Relaxed structures from a DFT study of interstitial H in amorphous In-Ga-Zn oxide (In:Ga:Zn = 1:2:1)

They can include metastable forms and reference structures, such as a clean host or a free molecule. Learned potentials proposed many of the starting structures, and made any amorphous part.

A periodic cell (Ga36HIn18O99Zn18, charge -1), relaxed in HSE06:
172
Lattice="12.8631 0 0 0 12.8631 0 0 0 12.8631" pbc="T T T"
O 5.199 12.346 0.117
In 3.949 1.161 0.338
Ga 1.92 5.977 0.315
O 7.041 9.823 0.346
O 3.523 5.006 0.362
O 9.772 5.142 0.401
In 3.079 9.639 0.426
O 12.496 9.755 0.413
O 6.695 4.988 0.589
O 11.905 7.155 0.623
O 1.994 7.804 0.594
O 8.183 7.342 0.705
Zn 0.191 1.767 0.777
Ga 10.22 2.808 0.914
O 11.934 3.768 0.865
Ga 6.659 3.15 1.142
O 2.123 2.155 1.221
In 6.202 8.221 1.241
O 4.817 2.764 1.333
Ga 0.358 8.366 1.319
O 0.206 12.485 1.488
O 11.286 1.477 1.641
O 8.434 2.627 1.571
Ga 3.017 3.723 1.679
In 10.123 6.811 1.784
Ga 5.027 11.571 1.767
O 9.79 11.826 1.804
O 1.481 5.013 1.859
O 4.695 9.737 1.907
O 3.452 12.687 1.995
O 1.973 10.25 2.101
Ga 12.64 4.497 2.414
Ga 1.723 12.008 2.417
Ga 11.401 12.637 2.461
O 10.266 8.643 2.823
O 6.235 12.23 2.895
O 5.966 7.238 2.988
Zn 6.974 5.624 3.072
O 11.498 5.752 3.128
O 0.311 8.348 3.119
In 8.214 11.676 3.198
Zn 2.919 1.425 3.342
O 6.619 3.723 3.27
O 8.799 6.285 3.385
Zn 8.318 2.437 3.539
O 3.236 3.396 3.515
O 7.297 9.708 3.749
O 1.518 0.233 3.845
O 0.103 3.299 3.777
Zn 8.682 8.308 3.833
Zn 1.97 9.256 3.797
Ga 11.67 9.336 3.751
O 11.912 11.147 3.821
O 9.978 3.376 4.039
O 11.175 0.63 4.116
In 5.219 9.01 4.077
O 8.244 0.668 4.207
O 3.38 8.04 4.196
Ga 11.493 2.398 4.443
Ga 9.816 5.152 4.529
In 5.096 3.318 4.624
Zn 12.564 6.636 4.646
Zn 5.336 12.379 4.621
Zn 1.753 4.001 4.701
O 4.368 1.251 4.779
O 4.233 10.783 4.83
O 9.371 10.968 4.886
O 1.429 5.865 5.1
Ga 3.03 6.702 5.339
Ga 10.721 12.116 5.295
Zn 0.772 12.218 5.299
O 4.248 5.292 5.361
O 12.017 8.44 5.36
O 1.615 10.311 5.426
O 8.25 5.063 5.639
O 11.114 5.622 5.748
O 8.971 8.255 5.859
O 6.229 8.432 5.945
In 7.767 10.058 5.896
O 6.718 11.951 5.96
Ga 7.964 0.607 6.054
O 7.204 2.326 6.173
O 2.099 2.666 6.186
O 11.855 2.279 6.256
Ga 3.436 1.366 6.416
Ga 3.161 10.886 6.414
In 7.606 6.797 6.478
O 12.14 12.136 6.546
O 9.747 0.326 6.644
Zn 0.272 9.736 6.608
O 2.369 12.652 6.649
Zn 10.697 8.01 6.727
O 4.739 3.116 6.775
Zn 8.245 3.761 7.078
Ga 4.583 4.934 7.14
O 3.275 7.565 7.062
Ga 0.575 2.699 7.162
Ga 11.417 0.872 7.464
Ga 11.2 4.982 7.474
O 5.918 6.106 7.504
O 4.725 0.647 7.607
O 4.593 10.512 7.578
In 5.129 8.491 7.689
Ga 6.103 2.102 7.772
O 11.807 9.34 7.831
O 0.006 4.262 7.876
O 7.344 10.258 7.936
Ga 6.09 11.761 7.878
O 7.267 0.475 7.979
O 9.864 3.896 8.082
O 1.788 10.559 8.088
O 0.384 1.2 8.202
O 10.969 6.691 8.21
O 8.331 6.657 8.429
Ga 1.299 12.419 8.364
O 6.855 3.672 8.608
O 3.494 5.203 8.597
Ga 2.681 6.87 8.678
Zn 8.941 0.343 8.932
O 0.965 6.548 9.016
Zn 12.354 7.713 9.141
O 10.69 1.299 9.154
Ga 11.428 10.488 9.233
O 9.791 11.456 9.172
Ga 8.545 10.107 9.315
Ga 4.37 0.462 9.487
In 6.777 5.852 9.503
O 5.649 7.715 9.527
O 12.725 11.827 9.548
O 2.594 0.108 9.628
Ga 9.632 7.119 9.632
O 9.926 8.953 9.614
O 5.109 2.167 9.722
O 5.606 12.021 9.772
Zn 3.872 3.741 9.894
In 0.658 4.649 9.861
O 3.015 8.19 9.989
O 2.081 3.212 10.102
In 9.856 3.175 10.065
In 1.782 9.933 10.052
O 8.162 1.776 10.167
O 12.624 9.282 10.338
Ga 6.74 3.074 10.495
Zn 11.668 0.459 10.577
O 11.641 4.076 10.573
Zn 1.732 1.483 10.747
O 7.424 9.794 10.682
O 5.398 4.692 10.819
O 8.108 4.487 10.859
O 11.023 6.875 10.885
Ga 4.669 8.254 10.924
O 8.193 7.08 11.06
H 3.441 1.393 11.552
In 6.247 11.187 11.656
O 0.312 0.889 11.823
O 0.865 5.542 11.798
O 4.494 9.826 11.764
In 11.385 8.647 11.917
O 1.957 10.79 11.897
O 11.073 11.938 11.855
Ga 8.272 1.294 11.988
O 9.892 2.188 12.07
Ga 8.132 8.724 12.096
In 11.661 5.32 12.232
O 8.15 12.357 12.208
O 6.723 2.292 12.286
Ga 8.236 5.693 12.398
O 5.138 7.239 12.442
In 0.156 11.621 12.444
Ga 5.149 5.399 12.51
O 9.688 9.611 12.489
Ga 9.627 11.428 12.844

A periodic cell (Ga36HIn18O99Zn18, charge -1), relaxed in r2SCAN:
172
Lattice="12.8631 0 0 0 12.8631 0 0 0 12.8631" pbc="T T T"
O 5.201 12.414 0.107
O 2.561 2.452 0.296
O 9.785 5.067 0.365
Ga 1.931 5.985 0.356
In 3.081 9.677 0.433
O 12.451 9.801 0.401
O 7.126 9.889 0.429
Zn 0.639 2.002 0.461
O 6.731 5.075 0.519
O 11.97 3.722 0.649
O 3.624 5.22 0.558
O 11.986 7.156 0.579
O 2 7.829 0.579
O 8.317 7.409 0.725
Ga 10.124 3.116 0.788
In 6.262 8.273 1.31
Ga 0.379 8.436 1.295
O 4.89 2.814 1.435
Ga 6.622 3.409 1.429
O 8.331 2.78 1.514
O 0 12.586 1.513
Ga 3.091 3.683 1.577
In 10.253 6.832 1.747
O 1.473 4.895 1.814
Ga 4.899 11.696 1.778
O 9.799 11.987 1.792
O 4.675 9.806 1.902
O 3.334 12.767 1.945
H 0.633 2.296 2.03
O 1.867 10.299 2.076
O 10.684 1.975 2.187
Ga 11.259 0.219 2.339
Ga 12.7 4.138 2.325
Ga 1.597 12.08 2.373
O 10.371 8.646 2.864
O 6.202 12.221 2.894
O 11.486 5.505 3.055
O 6.047 7.273 3.058
O 0.367 8.249 3.092
Zn 8.862 2.112 3.241
In 8.201 11.6 3.174
O 6.497 3.913 3.297
O 8.914 6.311 3.276
Zn 3.047 1.261 3.406
O 3.142 3.246 3.44
Zn 7.059 5.712 3.559
Zn 2.013 9.222 3.73
O 7.324 9.672 3.747
Zn 8.738 8.284 3.802
O 1.495 0.236 3.861
Ga 11.783 9.184 3.877
O 0.004 3.397 4.014
O 3.398 7.981 4.138
In 5.224 8.985 4.099
O 11.339 0.525 4.176
O 8.3 0.593 4.172
O 12.064 10.922 4.282
Ga 9.941 5.168 4.379
Ga 11.501 2.331 4.592
In 5.007 3.336 4.563
O 9.857 3.275 4.568
Zn 12.667 6.42 4.583
Zn 5.371 12.322 4.645
Zn 1.759 3.91 4.736
O 4.411 1.171 4.847
O 4.292 10.728 4.899
O 9.378 10.934 4.894
O 1.54 5.788 5.117
Zn 0.726 12.048 5.191
Ga 10.828 11.968 5.343
O 8.168 5.165 5.374
O 4.383 5.329 5.432
Ga 3.107 6.692 5.369
O 12.182 8.178 5.407
O 1.67 10.218 5.367
O 11.066 5.679 5.755
O 8.993 8.182 5.818
In 7.815 9.983 5.91
Ga 8.055 0.505 6.025
O 6.239 8.329 5.988
O 6.761 11.899 5.972
O 7.314 2.24 6.244
O 2.114 2.632 6.237
O 11.895 2.255 6.389
Zn 8.673 3.56 6.381
Ga 3.11 10.861 6.413
Ga 3.432 1.332 6.469
O 9.823 0.253 6.604
In 7.621 6.726 6.567
Zn 10.716 7.848 6.637
Zn 0.325 9.576 6.566
O 2.351 12.621 6.628
O 4.778 3.034 6.67
O 12.268 12.173 6.702
O 3.397 7.634 7.047
Ga 4.675 4.829 7.207
Ga 0.645 2.68 7.304
Ga 11.42 0.847 7.514
Ga 11.204 4.961 7.463
Ga 6.126 1.963 7.682
O 6.288 5.523 7.664
In 5.169 8.709 7.707
O 11.701 9.332 7.714
O 4.526 10.66 7.658
O 4.648 0.686 7.803
O 0.022 4.312 7.809
O 9.736 3.956 7.948
O 1.666 10.41 7.945
Ga 6.117 11.751 7.917
O 7.296 0.393 7.982
O 7.244 10.134 7.956
Ga 1.093 12.299 8.175
O 11.008 6.661 8.263
O 0.408 1.203 8.37
O 8.291 7.023 8.495
O 3.574 5.263 8.61
Ga 2.797 6.953 8.677
O 1.052 6.606 8.919
Zn 12.484 7.807 8.937
Zn 8.897 0.332 9.053
O 5.768 3.02 9.122
O 9.678 11.428 9.123
O 10.641 1.309 9.162
Ga 11.347 10.439 9.168
Ga 8.491 10.034 9.331
O 5.55 7.715 9.46
O 12.596 11.785 9.502
Ga 4.175 0.135 9.585
O 2.074 3.144 9.644
In 6.812 6.03 9.641
Ga 9.71 7.153 9.626
O 2.418 12.45 9.594
O 9.976 9.003 9.716
Zn 3.936 3.606 9.824
In 0.752 4.703 9.768
O 5.666 11.976 9.806
In 9.856 3.202 9.982
O 3.023 8.323 9.975
In 1.817 10.145 10.021
O 8.127 1.859 10.15
O 12.67 9.259 10.252
O 11.653 4.141 10.428
Zn 11.753 0.51 10.518
Zn 1.838 1.437 10.498
Ga 6.739 3.196 10.661
O 8.1 4.53 10.735
O 7.383 9.727 10.715
O 3.942 1.537 10.761
O 5.362 4.757 10.888
Ga 4.667 8.36 10.909
O 10.909 6.865 10.998
O 8.142 7.092 11.102
O 0.434 0.927 11.715
O 0.985 5.517 11.741
In 6.293 11.199 11.719
In 11.423 8.688 11.847
O 4.5 9.935 11.751
O 11.069 12.128 11.892
Ga 8.222 1.353 11.997
O 1.923 10.825 11.963
O 9.85 2.236 12.06
In 11.759 5.334 12.153
Ga 8.184 8.762 12.154
O 8.149 12.404 12.176
O 6.585 2.267 12.284
Ga 8.252 5.763 12.448
O 5.235 7.38 12.422
Ga 5.153 5.539 12.531
O 9.731 9.701 12.467
In 0.13 11.687 12.471
In 4.394 1.44 12.8
Ga 9.647 11.505 12.835

A periodic cell (Ga36HIn18O99Zn18, charge -1), relaxed in HSE06:
172
Lattice="12.8631 0 0 0 12.8631 0 0 0 12.8631" pbc="T T T"
O 5.198 12.416 0.105
O 2.606 2.405 0.301
O 9.771 5.094 0.353
Ga 1.921 5.974 0.354
In 3.063 9.667 0.433
O 12.456 9.787 0.401
O 7.101 9.875 0.414
Zn 0.676 1.972 0.456
O 6.719 5.09 0.507
O 3.609 5.201 0.53
O 11.954 7.162 0.587
O 1.988 7.816 0.584
O 11.928 3.749 0.667
O 8.301 7.416 0.724
Ga 10.099 3.124 0.783
In 6.235 8.27 1.289
Ga 0.367 8.42 1.298
O 4.921 2.837 1.409
Ga 6.625 3.475 1.491
O 12.861 12.556 1.526
O 8.327 2.859 1.559
Ga 3.097 3.666 1.558
O 1.471 4.873 1.801
In 10.231 6.835 1.754
Ga 4.899 11.688 1.771
O 9.785 11.973 1.794
O 4.665 9.802 1.884
H 0.616 2.272 2.019
O 3.335 12.73 1.975
O 1.867 10.289 2.074
O 10.657 1.943 2.151
Ga 11.253 0.205 2.332
Ga 12.682 4.16 2.316
Ga 1.598 12.063 2.386
O 10.377 8.64 2.871
O 6.207 12.199 2.884
O 6.048 7.305 3.05
O 11.48 5.519 3.06
O 0.368 8.257 3.092
Zn 8.887 2.099 3.237
In 8.2 11.606 3.188
O 6.442 3.971 3.328
O 8.915 6.32 3.293
Zn 3.045 1.241 3.404
O 3.141 3.232 3.418
Zn 7.058 5.75 3.591
Zn 2.021 9.216 3.731
Zn 8.754 8.303 3.823
O 7.33 9.685 3.774
O 1.487 0.224 3.865
Ga 11.788 9.189 3.876
O 12.861 3.386 3.983
In 5.235 8.992 4.103
O 11.312 0.532 4.165
O 8.28 0.598 4.17
O 3.414 7.99 4.165
O 12.054 10.925 4.28
Ga 9.948 5.177 4.385
Ga 11.504 2.331 4.587
O 9.869 3.285 4.559
In 4.965 3.351 4.566
Zn 12.663 6.429 4.593
Zn 5.384 12.327 4.636
Zn 1.749 3.903 4.712
O 4.407 1.178 4.847
O 4.303 10.729 4.889
O 9.366 10.957 4.909
O 1.539 5.784 5.098
Zn 0.722 12.035 5.198
Ga 10.825 11.976 5.343
O 8.182 5.187 5.395
O 4.361 5.321 5.437
Ga 3.1 6.686 5.369
O 12.18 8.188 5.405
O 1.682 10.216 5.375
O 11.078 5.672 5.758
O 8.993 8.199 5.839
In 7.813 9.992 5.917
Ga 8.054 0.502 6.022
O 6.242 8.332 6.001
O 6.764 11.904 5.974
O 2.124 2.641 6.237
O 7.34 2.232 6.276
O 11.912 2.244 6.375
Zn 8.683 3.567 6.378
Ga 3.127 10.869 6.399
Ga 3.433 1.332 6.465
O 9.816 0.265 6.619
In 7.634 6.742 6.583
Zn 0.343 9.569 6.578
O 2.364 12.616 6.632
O 4.799 3.042 6.658
Zn 10.727 7.866 6.652
O 12.249 12.167 6.689
O 3.375 7.61 7.057
Ga 4.683 4.829 7.206
Ga 0.648 2.68 7.291
Ga 11.442 0.844 7.508
Ga 11.209 4.966 7.468
O 4.546 10.636 7.632
Ga 6.13 1.955 7.683
O 6.262 5.582 7.663
In 5.138 8.677 7.693
O 11.732 9.311 7.731
O 4.638 0.706 7.805
O 0.014 4.291 7.832
O 9.756 3.947 7.946
Ga 6.13 11.726 7.925
O 7.277 0.378 7.994
O 7.278 10.149 7.954
O 1.683 10.418 7.96
Ga 1.125 12.301 8.191
O 0.424 1.194 8.341
O 10.997 6.658 8.262
O 8.299 6.986 8.504
O 3.574 5.253 8.603
Ga 2.777 6.926 8.684
Zn 8.93 0.34 8.985
O 1.042 6.577 8.952
Zn 12.463 7.772 8.997
O 5.778 3.037 9.105
O 9.707 11.432 9.13
O 10.673 1.311 9.158
Ga 11.361 10.431 9.16
Ga 8.505 10.056 9.338
O 5.556 7.744 9.462
O 12.611 11.775 9.487
Ga 4.182 0.138 9.575
In 6.802 6.047 9.64
Ga 9.705 7.16 9.634
O 2.43 12.459 9.604
O 2.07 3.152 9.7
O 9.973 9.005 9.701
Zn 3.938 3.61 9.821
In 0.731 4.679 9.793
O 5.647 11.953 9.802
In 9.867 3.201 9.968
O 3.012 8.307 9.969
In 1.796 10.123 10.021
O 8.153 1.879 10.104
O 12.659 9.263 10.268
O 11.634 4.152 10.446
Zn 11.769 0.477 10.513
Zn 1.871 1.429 10.531
Ga 6.757 3.211 10.634
O 8.092 4.552 10.722
O 7.4 9.753 10.719
O 3.968 1.538 10.752
O 5.367 4.773 10.874
Ga 4.648 8.358 10.905
O 10.942 6.886 10.976
O 8.152 7.107 11.101
O 0.449 0.899 11.719
In 6.275 11.19 11.718
O 0.955 5.509 11.756
O 4.485 9.922 11.761
Ga 8.218 1.338 11.933
In 11.414 8.696 11.858
O 11.08 12.125 11.912
O 1.903 10.793 11.954
O 9.812 2.255 12.058
O 6.593 2.246 12.224
In 11.736 5.346 12.161
Ga 8.179 8.77 12.154
O 8.149 12.4 12.161
Ga 8.24 5.777 12.443
O 5.214 7.373 12.416
Ga 5.142 5.534 12.518
O 9.727 9.705 12.464
In 0.133 11.674 12.489
In 4.473 1.467 12.769
Ga 9.642 11.509 12.832

A periodic cell (Ga36HIn18O99Zn18, charge -1), relaxed in r2SCAN:
172
Lattice="12.8631 0 0 0 12.8631 0 0 0 12.8631" pbc="T T T"
O 5.318 12.413 0.1
Ga 1.958 5.986 0.319
O 7.131 9.827 0.343
O 3.565 5.02 0.353
O 9.777 5.022 0.433
In 3.09 9.681 0.437
O 12.494 9.768 0.399
Zn 12.8 1.846 0.617
O 6.71 4.994 0.584
O 11.942 7.142 0.604
O 2.021 7.82 0.593
O 8.258 7.315 0.676
O 11.996 3.784 0.835
Ga 10.14 2.973 0.891
H 2.345 1.473 1.07
O 1.879 2.322 1.139
O 4.774 2.735 1.248
Ga 6.606 3.175 1.191
In 6.21 8.288 1.238
Ga 0.382 8.39 1.309
O 8.358 2.574 1.506
O 0.147 12.563 1.482
O 11.143 1.563 1.634
Ga 3.105 3.697 1.661
Ga 4.909 11.756 1.749
In 10.157 6.809 1.768
O 9.773 11.832 1.767
O 1.552 5.011 1.872
O 4.697 9.852 1.888
O 3.333 12.803 1.945
O 1.923 10.283 2.101
Ga 12.7 4.503 2.399
Ga 1.655 12.049 2.428
Ga 11.341 12.701 2.416
O 10.265 8.656 2.788
O 5.945 7.247 2.949
O 6.171 12.28 2.908
Zn 6.971 5.645 3.01
O 11.521 5.745 3.103
O 0.311 8.337 3.112
In 8.164 11.676 3.138
O 6.619 3.735 3.214
Zn 3.076 1.32 3.426
O 8.797 6.291 3.356
Zn 8.339 2.412 3.479
O 3.293 3.307 3.49
Ga 11.665 9.347 3.729
O 7.279 9.708 3.693
O 0.123 3.307 3.767
Zn 8.676 8.321 3.788
Zn 1.952 9.288 3.798
O 11.911 11.155 3.8
O 1.511 0.29 3.864
O 9.972 3.389 3.965
In 5.189 9.048 4.042
O 11.166 0.643 4.089
O 8.234 0.669 4.176
O 3.358 8.047 4.155
Ga 11.495 2.412 4.394
Ga 9.81 5.154 4.502
Zn 12.584 6.644 4.609
In 5.186 3.293 4.68
Zn 1.807 3.977 4.653
Zn 5.336 12.343 4.657
O 9.361 10.958 4.823
O 4.441 1.235 4.855
O 4.197 10.789 4.851
O 1.434 5.842 5.063
Ga 10.724 12.095 5.243
O 4.242 5.272 5.344
Ga 3.027 6.703 5.308
O 12.008 8.437 5.339
Zn 0.773 12.268 5.311
O 1.593 10.341 5.412
O 8.232 5.037 5.595
O 11.104 5.642 5.729
O 8.976 8.241 5.813
O 6.222 8.443 5.899
In 7.78 10.053 5.872
Ga 7.96 0.624 6.027
O 6.733 11.945 5.959
O 7.148 2.352 6.115
O 11.829 2.303 6.219
O 2.109 2.668 6.159
In 7.586 6.788 6.424
Ga 3.449 1.386 6.461
Ga 3.13 10.889 6.452
O 12.124 12.116 6.521
O 9.743 0.323 6.594
Zn 0.224 9.792 6.567
Zn 10.692 7.97 6.69
O 2.371 12.681 6.661
O 4.711 3.115 6.833
O 3.275 7.569 7.035
Ga 0.569 2.695 7.112
Zn 8.255 3.762 7.051
Ga 4.552 4.949 7.14
Ga 11.395 0.873 7.418
Ga 11.225 4.973 7.45
O 5.905 6.116 7.483
O 4.745 0.621 7.624
O 4.593 10.532 7.596
In 5.139 8.509 7.667
Ga 6.108 2.11 7.783
O 0.035 4.263 7.848
O 11.79 9.344 7.801
O 7.302 0.509 7.948
O 7.337 10.237 7.921
Ga 6.101 11.772 7.871
O 9.876 3.892 8.054
O 1.793 10.581 8.058
O 0.353 1.195 8.15
O 10.999 6.683 8.201
O 8.349 6.665 8.379
Ga 1.317 12.463 8.381
O 6.904 3.695 8.578
O 3.482 5.215 8.612
Ga 2.686 6.898 8.671
Zn 8.939 0.331 8.957
O 0.974 6.538 9.005
Zn 12.403 7.742 9.048
O 10.69 1.285 9.13
Ga 11.43 10.489 9.222
O 9.787 11.444 9.152
Ga 8.549 10.079 9.293
Ga 4.384 0.446 9.502
In 6.792 5.884 9.484
O 5.651 7.727 9.511
O 12.752 11.814 9.549
Ga 9.651 7.096 9.601
O 9.94 8.934 9.606
O 2.608 0.093 9.663
O 5.163 2.177 9.684
In 0.73 4.601 9.84
O 5.67 12.036 9.773
Zn 3.892 3.752 9.9
In 9.89 3.164 10.046
O 3.026 8.223 9.974
In 1.796 9.979 10.038
O 2.138 3.142 10.116
O 8.165 1.766 10.176
O 12.641 9.262 10.299
Zn 11.781 0.504 10.508
Ga 6.786 3.097 10.451
O 11.697 4.042 10.555
O 7.426 9.748 10.66
O 5.429 4.7 10.8
O 8.145 4.459 10.864
O 10.967 6.832 10.917
Ga 4.682 8.292 10.908
O 8.173 7.044 11.029
Zn 2.071 1.461 11.052
In 6.299 11.172 11.663
O 0.373 0.922 11.789
O 0.926 5.547 11.777
O 4.521 9.861 11.761
O 11.097 12.009 11.826
In 11.416 8.628 11.886
O 1.969 10.81 11.9
Ga 8.283 1.313 12.013
O 9.885 2.245 12.064
Ga 8.174 8.697 12.07
In 11.716 5.311 12.203
O 8.178 12.368 12.169
O 6.632 2.258 12.261
In 4.452 1.393 12.449
Ga 8.264 5.668 12.392
O 5.173 7.275 12.426
O 9.72 9.625 12.427
In 0.168 11.652 12.444
Ga 5.177 5.437 12.485
Ga 9.658 11.439 12.799

A periodic cell (Ga36HIn18O99Zn18, charge -1), relaxed in HSE06:
172
Lattice="12.8631 0 0 0 12.8631 0 0 0 12.8631" pbc="T T T"
O 5.325 12.403 0.092
Ga 1.942 5.983 0.32
O 7.103 9.809 0.324
O 3.551 5.025 0.351
O 9.771 5.047 0.423
In 3.075 9.677 0.43
O 12.499 9.76 0.393
Zn 12.787 1.841 0.603
O 6.697 5 0.571
O 11.915 7.151 0.608
O 2.009 7.816 0.595
O 8.244 7.318 0.678
O 11.964 3.784 0.837
Ga 10.125 2.962 0.891
H 2.341 1.47 1.05
O 1.875 2.314 1.12
O 4.779 2.747 1.243
Ga 6.608 3.192 1.188
In 6.183 8.281 1.216
Ga 0.368 8.378 1.305
O 8.355 2.631 1.546
O 0.14 12.549 1.485
O 11.132 1.549 1.613
Ga 3.088 3.692 1.639
Ga 4.914 11.746 1.738
In 10.14 6.804 1.776
O 9.756 11.833 1.768
O 1.531 4.997 1.857
O 4.688 9.849 1.87
O 3.337 12.798 1.931
O 1.936 10.294 2.094
Ga 12.68 4.497 2.393
Ga 1.658 12.053 2.418
Ga 11.33 12.701 2.41
O 10.27 8.642 2.794
O 5.944 7.271 2.937
O 6.177 12.263 2.895
Zn 6.969 5.666 3.026
O 11.517 5.747 3.098
O 0.316 8.355 3.104
O 6.583 3.76 3.235
In 8.166 11.686 3.155
Zn 3.082 1.306 3.409
O 8.799 6.291 3.37
Zn 8.323 2.426 3.511
O 3.261 3.307 3.469
Ga 11.669 9.342 3.725
O 7.283 9.717 3.713
O 0.101 3.305 3.762
Zn 8.687 8.333 3.805
Zn 1.968 9.292 3.788
O 11.888 11.149 3.797
O 1.519 0.277 3.859
O 9.965 3.389 4.005
In 5.205 9.053 4.045
O 11.16 0.644 4.081
O 8.22 0.67 4.183
O 3.375 8.059 4.176
Ga 11.486 2.408 4.411
Ga 9.807 5.156 4.521
In 5.113 3.329 4.637
Zn 12.575 6.635 4.615
Zn 5.358 12.354 4.649
Zn 1.777 3.967 4.651
O 4.441 1.25 4.838
O 4.221 10.791 4.846
O 9.35 10.974 4.834
O 1.438 5.843 5.051
Ga 10.736 12.09 5.232
O 4.241 5.283 5.339
Ga 3.025 6.704 5.305
O 12.012 8.437 5.334
Zn 0.803 12.265 5.324
O 1.616 10.338 5.42
O 8.245 5.067 5.624
O 11.117 5.623 5.734
O 8.98 8.256 5.831
O 6.232 8.445 5.91
In 7.779 10.06 5.876
Ga 7.98 0.61 6.04
O 6.739 11.948 5.965
O 7.22 2.335 6.16
O 11.85 2.284 6.224
O 2.119 2.671 6.175
Ga 3.46 1.385 6.447
Ga 3.156 10.893 6.444
In 7.604 6.808 6.451
O 12.133 12.11 6.505
O 9.759 0.308 6.602
Zn 0.241 9.778 6.561
Zn 10.705 7.99 6.705
O 2.395 12.675 6.66
O 4.755 3.13 6.783
O 3.269 7.55 7.041
Ga 0.577 2.685 7.128
Zn 8.268 3.774 7.068
Ga 4.582 4.95 7.128
Ga 11.413 0.856 7.417
Ga 11.231 4.971 7.46
O 5.91 6.138 7.477
O 4.753 0.649 7.615
O 4.614 10.515 7.58
In 5.124 8.488 7.654
Ga 6.131 2.11 7.766
O 11.826 9.326 7.81
O 0.027 4.24 7.872
O 7.37 10.255 7.918
Ga 6.119 11.759 7.879
O 7.301 0.483 7.966
O 0.368 1.173 8.142
O 9.888 3.896 8.072
O 1.821 10.588 8.08
O 10.989 6.678 8.201
O 8.342 6.656 8.4
Ga 1.342 12.454 8.394
O 6.885 3.714 8.576
O 3.505 5.205 8.593
Ga 2.682 6.868 8.67
Zn 8.961 0.331 8.937
O 0.976 6.51 9.018
O 10.707 1.285 9.129
Zn 12.389 7.703 9.093
Ga 11.443 10.472 9.213
O 9.813 11.441 9.165
Ga 8.563 10.092 9.298
Ga 4.399 0.459 9.488
In 6.779 5.892 9.485
O 5.637 7.734 9.504
O 12.761 11.795 9.539
Ga 9.645 7.102 9.608
O 9.941 8.933 9.582
O 2.625 0.129 9.654
O 5.172 2.183 9.678
O 5.652 12.026 9.768
Zn 3.893 3.745 9.887
In 0.707 4.591 9.866
In 9.893 3.162 10.049
O 3.009 8.203 9.97
In 1.776 9.95 10.038
O 8.171 1.787 10.155
O 2.131 3.171 10.151
O 12.631 9.252 10.31
Ga 6.788 3.114 10.442
Zn 11.788 0.468 10.5
O 11.677 4.056 10.575
O 7.439 9.765 10.659
O 5.425 4.713 10.796
O 8.136 4.475 10.86
O 10.983 6.853 10.907
Ga 4.662 8.283 10.901
O 8.179 7.056 11.035
Zn 2.071 1.467 11.052
In 6.282 11.158 11.652
O 0.378 0.904 11.789
O 0.896 5.552 11.791
O 4.504 9.846 11.759
O 11.104 12.004 11.847
In 11.404 8.637 11.897
O 1.95 10.787 11.889
Ga 8.27 1.306 11.976
O 9.852 2.254 12.067
Ga 8.168 8.702 12.072
In 11.695 5.324 12.212
O 8.176 12.368 12.152
O 6.645 2.265 12.258
Ga 8.254 5.678 12.39
O 5.153 7.269 12.418
O 9.712 9.632 12.422
In 4.476 1.391 12.453
Ga 5.162 5.434 12.48
In 0.169 11.645 12.454
Ga 9.651 11.447 12.798
